Relaxed surfaces of Ga5HfZnN7 (C222)

Miller indices refer to the conventional cell with roughly a = 4.6 Å, b = 32.1 Å, c = 4.6 Å. A slab's termination, or an adsorbate's site, needn't be the most stable one. Unless it was free, the lattice is the bulk crystal's, which may come from another functional.

A (101) slab with NH3 added as an adsorbate (Ga50H3Hf10N71Zn10), relaxed in RPBE with the first 84 atoms held:
144
Lattice="6.5421 0 0 0 32.9812 0 0 0 21.5594" pbc="T T F"
N 0.001 3.402 6.117
Hf 4.907 11.713 6.084
Hf 4.907 21.016 6.088
N 0.004 26.912 6.115
N 3.284 8.299 6.224
N 6.529 8.318 6.218
N 3.28 17.616 6.216
N 6.533 17.616 6.216
N 3.27 3.383 6.291
N 3.38 12.91 6.342
N 6.433 12.909 6.343
N 3.382 22.216 6.346
N 6.433 22.212 6.349
N 3.269 26.895 6.297
N 3.271 31.801 6.269
N 6.54 31.817 6.264
Ga 1.59 2.494 6.485
Ga 4.953 2.498 6.487
Ga 1.626 7.423 6.494
Ga 4.916 7.388 6.516
Zn 1.636 12.053 6.451
Ga 1.636 16.72 6.488
Ga 4.907 16.702 6.502
Zn 1.638 21.359 6.454
Ga 1.588 26 6.503
Ga 4.955 26.013 6.497
Ga 1.626 30.907 6.533
Ga 4.915 30.904 6.535
Zn 0.006 4.708 7.748
N 4.905 10.567 7.825
Ga 3.295 14.164 7.84
Ga 6.518 14.164 7.841
N 4.906 19.865 7.826
Ga 3.301 23.469 7.844
Ga 6.513 23.461 7.849
Zn 0.001 28.198 7.765
N 1.633 1.119 7.897
N 4.909 1.122 7.898
Hf 3.263 4.723 7.855
N 1.63 6.002 7.868
N 4.912 5.974 7.878
Ga 3.278 9.455 7.873
Ga 6.535 9.46 7.875
N 1.636 10.539 7.877
N 1.636 15.296 7.851
N 4.907 15.311 7.879
Ga 3.274 18.757 7.875
Ga 6.539 18.757 7.874
N 1.636 19.843 7.878
N 1.633 24.589 7.864
N 4.911 24.624 7.883
Hf 3.267 28.214 7.875
N 1.628 29.484 7.892
N 4.911 29.48 7.893
Ga 3.272 32.977 7.868
Ga 6.541 32.973 7.875
Ga 1.636 2.302 9.53
Ga 4.907 2.307 9.53
N 0.003 3.46 9.539
N 3.268 3.46 9.521
Ga 4.907 7.139 9.53
Ga 1.636 7.155 9.53
N 3.281 8.29 9.53
N 6.532 8.29 9.529
Hf 1.636 11.813 9.53
Zn 4.907 11.845 9.53
N 0.018 13.08 9.53
N 3.253 13.08 9.53
Ga 1.636 16.438 9.53
Ga 4.907 16.455 9.53
N 3.274 17.589 9.53
N 6.539 17.589 9.529
Hf 1.636 21.116 9.53
Zn 4.907 21.138 9.53
N 0.014 22.38 9.533
N 3.257 22.38 9.526
Ga 1.636 25.747 9.53
Ga 4.907 25.779 9.53
N 0.007 26.929 9.536
N 3.264 26.929 9.523
Ga 1.636 30.659 9.53
Ga 4.907 30.657 9.53
N 3.272 31.823 9.528
N 6.541 31.823 9.532
N 1.638 1.12 11.162
N 4.904 1.123 11.161
Hf 0.008 4.723 11.204
N 1.641 6.002 11.192
N 4.9 5.975 11.181
Ga 3.278 9.458 11.183
Ga 6.536 9.454 11.186
N 1.635 10.538 11.182
N 4.908 10.568 11.233
Ga 3.293 14.153 11.215
Ga 6.52 14.153 11.215
N 1.636 15.285 11.201
N 4.907 15.294 11.167
Ga 3.276 18.762 11.191
Ga 6.537 18.761 11.193
N 1.635 19.844 11.198
N 4.906 19.853 11.242
Ga 3.293 23.478 11.211
Ga 6.519 23.485 11.219
N 1.638 24.609 11.182
N 4.903 24.635 11.168
Hf 0.004 28.215 11.181
N 1.644 29.486 11.167
N 4.901 29.482 11.166
Ga -0.001 32.975 11.191
Ga 3.272 32.972 11.184
Zn 3.265 4.706 11.311
Zn 3.27 28.196 11.292
Ga 4.897 7.387 12.543
Ga 4.909 16.664 12.538
Ga 1.646 30.906 12.525
Ga 4.898 30.903 12.524
Ga 1.682 2.493 12.573
Ga 4.861 2.497 12.572
Ga 1.645 7.422 12.564
Zn 1.635 12.048 12.61
Ga 1.636 16.69 12.567
Zn 1.631 21.409 12.619
Ga 1.684 26.005 12.556
Ga 4.859 26.015 12.561
N 3.38 12.907 12.72
N 6.433 12.908 12.721
N 3.348 22.277 12.731
N 6.461 22.282 12.738
N 0.001 3.384 12.768
N 3.285 8.318 12.841
N 6.529 8.3 12.836
N 0.002 26.902 12.763
N 0 31.803 12.791
N 3.273 31.818 12.797
N 3.27 3.402 12.943
N 3.281 17.577 12.861
N 6.534 17.578 12.861
Hf 4.904 21.095 12.947
N 3.268 26.918 12.947
Hf 4.907 11.708 12.976
H 4.074 18.875 14.432
H 5.697 18.899 14.52
N 4.868 19.499 14.686
H 4.812 19.725 15.681

A (101) slab with NH3 added as an adsorbate (Ga50H3Hf10N71Zn10), relaxed in RPBE with the first 84 atoms held:
144
Lattice="6.5421 0 0 0 32.9812 0 0 0 21.5594" pbc="T T F"
N 0.001 3.402 6.117
Hf 4.907 11.713 6.084
Hf 4.907 21.016 6.088
N 0.004 26.912 6.115
N 3.284 8.299 6.224
N 6.529 8.318 6.218
N 3.28 17.616 6.216
N 6.533 17.616 6.216
N 3.27 3.383 6.291
N 3.38 12.91 6.342
N 6.433 12.909 6.343
N 3.382 22.216 6.346
N 6.433 22.212 6.349
N 3.269 26.895 6.297
N 3.271 31.801 6.269
N 6.54 31.817 6.264
Ga 1.59 2.494 6.485
Ga 4.953 2.498 6.487
Ga 1.626 7.423 6.494
Ga 4.916 7.388 6.516
Zn 1.636 12.053 6.451
Ga 1.636 16.72 6.488
Ga 4.907 16.702 6.502
Zn 1.638 21.359 6.454
Ga 1.588 26 6.503
Ga 4.955 26.013 6.497
Ga 1.626 30.907 6.533
Ga 4.915 30.904 6.535
Zn 0.006 4.708 7.748
N 4.905 10.567 7.825
Ga 3.295 14.164 7.84
Ga 6.518 14.164 7.841
N 4.906 19.865 7.826
Ga 3.301 23.469 7.844
Ga 6.513 23.461 7.849
Zn 0.001 28.198 7.765
N 1.633 1.119 7.897
N 4.909 1.122 7.898
Hf 3.263 4.723 7.855
N 1.63 6.002 7.868
N 4.912 5.974 7.878
Ga 3.278 9.455 7.873
Ga 6.535 9.46 7.875
N 1.636 10.539 7.877
N 1.636 15.296 7.851
N 4.907 15.311 7.879
Ga 3.274 18.757 7.875
Ga 6.539 18.757 7.874
N 1.636 19.843 7.878
N 1.633 24.589 7.864
N 4.911 24.624 7.883
Hf 3.267 28.214 7.875
N 1.628 29.484 7.892
N 4.911 29.48 7.893
Ga 3.272 32.977 7.868
Ga 6.541 32.973 7.875
Ga 1.636 2.302 9.53
Ga 4.907 2.307 9.53
N 0.003 3.46 9.539
N 3.268 3.46 9.521
Ga 4.907 7.139 9.53
Ga 1.636 7.155 9.53
N 3.281 8.29 9.53
N 6.532 8.29 9.529
Hf 1.636 11.813 9.53
Zn 4.907 11.845 9.53
N 0.018 13.08 9.53
N 3.253 13.08 9.53
Ga 1.636 16.438 9.53
Ga 4.907 16.455 9.53
N 3.274 17.589 9.53
N 6.539 17.589 9.529
Hf 1.636 21.116 9.53
Zn 4.907 21.138 9.53
N 0.014 22.38 9.533
N 3.257 22.38 9.526
Ga 1.636 25.747 9.53
Ga 4.907 25.779 9.53
N 0.007 26.929 9.536
N 3.264 26.929 9.523
Ga 1.636 30.659 9.53
Ga 4.907 30.657 9.53
N 3.272 31.823 9.528
N 6.541 31.823 9.532
Ga 0 0.022 11.167
Ga 3.288 0.021 11.164
N 1.647 1.121 11.168
N 4.915 1.133 11.154
Hf 6.535 4.716 11.21
N 1.627 6.001 11.184
N 4.889 5.98 11.18
Ga 3.274 9.457 11.184
Ga 6.532 9.453 11.186
N 1.631 10.54 11.181
N 4.904 10.57 11.231
Ga 3.295 14.161 11.219
Ga 6.517 14.162 11.219
N 1.635 15.298 11.209
N 4.906 15.312 11.18
Ga 3.274 18.756 11.184
Ga 6.538 18.755 11.183
N 1.635 19.845 11.18
N 4.907 19.868 11.231
Ga 3.301 23.458 11.21
Ga 6.512 23.465 11.216
N 1.639 24.59 11.196
N 4.903 24.625 11.176
Hf 0.011 28.213 11.182
N 1.645 29.496 11.18
N 4.903 29.473 11.164
Zn 3.266 4.701 11.33
Zn 3.266 28.193 11.293
Ga 4.888 7.388 12.538
Ga 1.653 30.921 12.525
Ga 4.904 30.888 12.5
Ga 1.713 2.55 12.565
Ga 1.636 7.417 12.555
Zn 1.633 12.05 12.606
Ga 1.635 16.721 12.57
Ga 4.906 16.701 12.556
Zn 1.634 21.355 12.604
Ga 1.684 25.997 12.555
Ga 4.859 26.012 12.56
Ga 4.904 2.394 12.743
N 3.378 12.91 12.718
N 6.431 12.911 12.718
N 3.38 22.213 12.713
N 6.431 22.217 12.716
N 0.024 3.395 12.771
N 3.274 8.319 12.841
N 6.521 8.302 12.837
N 3.28 17.619 12.843
N 6.532 17.619 12.843
N 0.003 26.9 12.762
N 3.289 31.826 12.813
N 6.541 31.81 12.806
N 3.314 3.41 12.92
N 3.268 26.914 12.947
Hf 4.905 11.711 12.972
Hf 4.907 21.014 12.969
H 5.782 0.323 14.144
H 4.151 0.384 14.246
N 4.993 0.977 14.308
H 5.06 1.39 15.24
